Relaxed structures: Pmc21 AlInN2(010) [wurtzite (10-10)] on Pmc21 AlGaN2(100) [wurtzite (11-20)]

3 cells of AlInN2(010) on 2 of AlGaN2(100), with [001] along [010]; the film is strained by +3.2% and +1.2% in the plane and −1.6% along its normal. The learned potential PET-MAD placed the film on the substrate, for up to three pairs of terminations. DFT then relaxed up to 6 Å on each side of the interface, with the rest of the substrate held and the rest of the film rigid, and the same atoms of each slab alone.

The strained slab of Pmc21 AlInN2(010) [wurtzite (10-10)] alone (24 Al, 24 In and 48 N atoms), relaxed in r2SCAN+rVV10:
96
Lattice="0 5.4351 0 -10.1755 0 0 0 0 33.6" pbc="T T F"
N -8.039 4.044 6.599
N -4.647 4.044 6.599
N -1.256 4.044 6.599
In -8.04 0.664 6.718
In -4.648 0.664 6.718
In -1.256 0.664 6.718
Al -9.735 3.558 7.302
Al -6.343 3.558 7.302
Al -2.952 3.558 7.302
N -9.736 1.653 7.516
N -6.344 1.653 7.516
N -2.952 1.653 7.516
N -9.736 4.379 9.082
N -6.344 4.379 9.082
N -2.952 4.379 9.082
Al -9.735 0.832 9.258
Al -6.343 0.832 9.258
Al -2.952 0.832 9.258
N -8.039 1.37 10.032
N -4.647 1.37 10.031
N -1.256 1.37 10.031
In -8.04 3.579 10.1
In -4.648 3.579 10.1
In -1.256 3.579 10.1
In -8.039 0.845 12.14
In -4.647 0.845 12.14
In -1.255 0.845 12.14
N -8.039 4.075 12.228
N -4.647 4.075 12.228
N -1.255 4.075 12.228
Al -9.735 3.557 13.049
Al -6.343 3.557 13.049
Al -2.951 3.557 13.049
N -9.735 1.662 13.181
N -6.343 1.662 13.181
N -2.951 1.662 13.181
N -9.735 4.381 14.746
N -6.343 4.381 14.746
N -2.951 4.381 14.746
Al -9.735 0.84 14.879
Al -6.343 0.84 14.879
Al -2.951 0.84 14.879
N -8.039 1.358 15.7
N -4.647 1.358 15.7
N -1.255 1.358 15.7
In -8.039 3.563 15.787
In -4.647 3.563 15.787
In -1.255 3.563 15.787
In -8.039 0.845 17.813
In -4.647 0.845 17.813
In -1.255 0.845 17.813
N -8.039 4.075 17.9
N -4.647 4.075 17.9
N -1.255 4.075 17.9
Al -9.735 3.557 18.721
Al -6.343 3.557 18.721
Al -2.951 3.557 18.721
N -9.735 1.662 18.854
N -6.343 1.662 18.854
N -2.951 1.662 18.854
N -9.735 4.381 20.418
N -6.343 4.381 20.418
N -2.951 4.381 20.418
Al -9.735 0.84 20.552
Al -6.343 0.84 20.552
Al -2.951 0.84 20.552
N -8.039 1.358 21.372
N -4.647 1.358 21.372
N -1.255 1.358 21.372
In -8.039 3.563 21.459
In -4.647 3.563 21.459
In -1.255 3.563 21.459
In -8.039 0.861 23.487
In -4.647 0.861 23.487
In -1.256 0.861 23.487
N -8.039 4.086 23.565
N -4.647 4.086 23.565
N -1.256 4.086 23.565
Al -9.735 3.547 24.33
Al -6.343 3.547 24.33
Al -2.951 3.547 24.33
N -9.736 1.657 24.518
N -6.344 1.657 24.518
N -2.952 1.657 24.518
N -9.736 4.362 26.08
N -6.345 4.362 26.08
N -2.953 4.362 26.08
Al -9.736 0.83 26.286
Al -6.345 0.83 26.286
Al -2.953 0.83 26.286
In -8.041 3.365 26.862
In -4.649 3.365 26.862
In -1.257 3.365 26.862
N -8.042 1.318 27.003
N -4.651 1.318 27.003
N -1.259 1.318 27.003

The interface (48 Al, 24 Ga, 24 In and 96 N atoms), relaxed in r2SCAN+rVV10:
192
Lattice="0 5.4351 0 -10.1755 0 0 0 0 53.76" pbc="T T F"
N -6.941 1.844 7.025
N -1.853 1.844 7.025
N -9.486 3.591 7.025
N -4.398 3.591 7.025
Al -5.182 1.993 7.237
Al -0.094 1.993 7.237
Al -7.726 3.441 7.24
Al -2.639 3.441 7.24
Ga -7.622 0.9 8.541
Ga -2.534 0.9 8.541
Ga -10.166 4.534 8.543
Ga -5.078 4.534 8.543
N -9.578 0.937 8.593
N -4.49 0.937 8.593
N -7.035 4.497 8.595
N -1.947 4.497 8.595
Al -10.173 1.819 10.184
N -6.981 1.841 10.159
Al -5.085 1.819 10.184
N -1.893 1.841 10.159
N -9.526 3.593 10.159
Al -7.63 3.615 10.185
N -4.438 3.593 10.159
Al -2.542 3.615 10.185
N -9.587 0.94 11.737
Ga -7.629 0.913 11.733
N -4.5 0.94 11.737
Ga -2.541 0.913 11.733
Ga -10.172 4.521 11.733
N -7.043 4.494 11.737
Ga -5.084 4.521 11.733
N -1.956 4.494 11.737
Al -5.088 1.816 13.302
Al 0 1.816 13.302
N -6.976 1.854 13.302
N -1.889 1.854 13.302
N -9.52 3.581 13.302
Al -7.632 3.619 13.302
N -4.433 3.581 13.302
Al -2.544 3.619 13.302
N -9.595 0.944 14.873
Ga -7.634 0.915 14.873
N -4.507 0.944 14.873
Ga -2.546 0.915 14.873
N -7.051 4.491 14.873
Ga -5.09 4.52 14.873
N -1.963 4.491 14.873
Ga -0.002 4.52 14.873
Al -5.088 1.816 16.443
Al 0 1.816 16.443
N -6.976 1.854 16.443
N -1.889 1.854 16.443
N -9.52 3.581 16.443
Al -7.632 3.619 16.443
N -4.433 3.581 16.443
Al -2.544 3.619 16.443
N -9.595 0.944 18.014
Ga -7.634 0.915 18.014
N -4.507 0.944 18.014
Ga -2.546 0.915 18.014
N -7.051 4.491 18.014
Ga -5.09 4.52 18.014
N -1.963 4.491 18.014
Ga -0.002 4.52 18.014
N -6.982 1.843 19.6
Al -5.092 1.811 19.577
N -1.897 1.845 19.606
Al -0.006 1.814 19.581
N -9.521 3.579 19.579
Al -7.632 3.613 19.59
N -4.429 3.575 19.565
Al -2.537 3.616 19.588
N -9.605 0.944 21.135
N -4.5 0.934 21.131
Ga -10.169 4.527 21.128
Ga -5.099 4.527 21.085
Ga -7.651 0.915 21.194
Ga -2.538 0.916 21.203
N -7.056 4.486 21.171
N -1.948 4.49 21.162
N -4.39 3.543 22.647
Al -5.103 1.817 22.703
N -9.537 3.554 22.723
Al -2.517 3.607 22.733
Al -10.154 1.791 22.761
N -1.877 1.843 22.816
N -6.971 1.858 22.753
Al -7.65 3.599 22.758
Ga -5.151 4.681 23.908
N -9.393 0.83 24.119
Ga -0.103 4.681 24.076
N -4.547 0.922 24.206
N -6.964 4.467 24.267
N -2.014 4.542 24.296
Ga -7.512 0.926 24.419
Ga -2.668 0.98 24.407
N -6.715 1.538 26.174
In -2.92 3.776 26.201
N -2.898 1.618 26.253
In -6.622 3.691 26.268
N -9.886 1.696 26.745
In -9.879 3.724 26.659
Al -4.807 1.043 26.778
N -4.77 4.555 27.056
Al -8.211 1.086 27.274
Al -1.381 1.109 27.279
N -8.147 4.632 27.421
N -1.426 4.657 27.441
N -4.806 1.85 28.608
Al -4.781 3.753 28.857
N -8.126 1.886 28.983
N -1.459 1.896 28.997
Al -8.138 3.771 29.096
Al -1.444 3.78 29.101
N -9.874 4.295 29.837
N -6.415 4.288 29.795
N -3.166 4.292 29.804
In -9.882 1.071 29.912
In -6.398 1.056 29.873
In -3.193 1.06 29.868
In -9.88 3.766 31.92
In -6.489 3.766 31.92
In -3.097 3.766 31.92
N -9.88 1.561 32.007
N -6.488 1.561 32.007
N -3.096 1.561 32.007
Al -8.184 1.042 32.828
Al -4.793 1.042 32.828
Al -1.401 1.042 32.828
N -8.184 4.582 32.961
N -4.793 4.582 32.961
N -1.401 4.582 32.961
N -8.184 1.866 34.525
N -4.793 1.866 34.525
N -1.401 1.866 34.525
Al -8.184 3.761 34.659
Al -4.793 3.761 34.659
Al -1.401 3.761 34.659
N -9.88 4.279 35.479
N -6.488 4.279 35.479
N -3.096 4.279 35.479
In -9.88 1.049 35.566
In -6.488 1.049 35.566
In -3.097 1.049 35.566
In -9.88 3.766 37.592
In -6.489 3.766 37.592
In -3.097 3.766 37.592
N -9.88 1.561 37.68
N -6.488 1.561 37.68
N -3.096 1.561 37.68
Al -8.184 1.042 38.501
Al -4.793 1.042 38.501
Al -1.401 1.042 38.501
N -8.184 4.582 38.633
N -4.793 4.582 38.633
N -1.401 4.582 38.633
N -8.184 1.866 40.197
N -4.793 1.866 40.197
N -1.401 1.866 40.197
Al -8.184 3.761 40.331
Al -4.793 3.761 40.331
Al -1.401 3.761 40.331
In -9.88 1.049 41.239
In -6.488 1.049 41.239
In -3.097 1.049 41.239
N -9.88 4.279 41.152
N -6.488 4.279 41.152
N -3.096 4.279 41.152
N -9.881 1.572 43.344
N -6.489 1.572 43.344
N -3.097 1.572 43.344
In -9.88 3.781 43.266
In -6.489 3.781 43.266
In -3.097 3.781 43.266
Al -8.184 1.033 44.109
Al -4.793 1.033 44.109
Al -1.401 1.033 44.109
N -8.185 4.578 44.297
N -4.793 4.578 44.297
N -1.401 4.578 44.297
N -8.186 1.848 45.86
N -4.794 1.848 45.86
N -1.402 1.848 45.86
Al -8.186 3.751 46.065
Al -4.794 3.751 46.065
Al -1.402 3.751 46.065
In -9.882 0.851 46.642
In -6.49 0.851 46.642
In -3.099 0.851 46.642
N -9.884 4.239 46.783
N -6.492 4.239 46.783
N -3.1 4.239 46.783
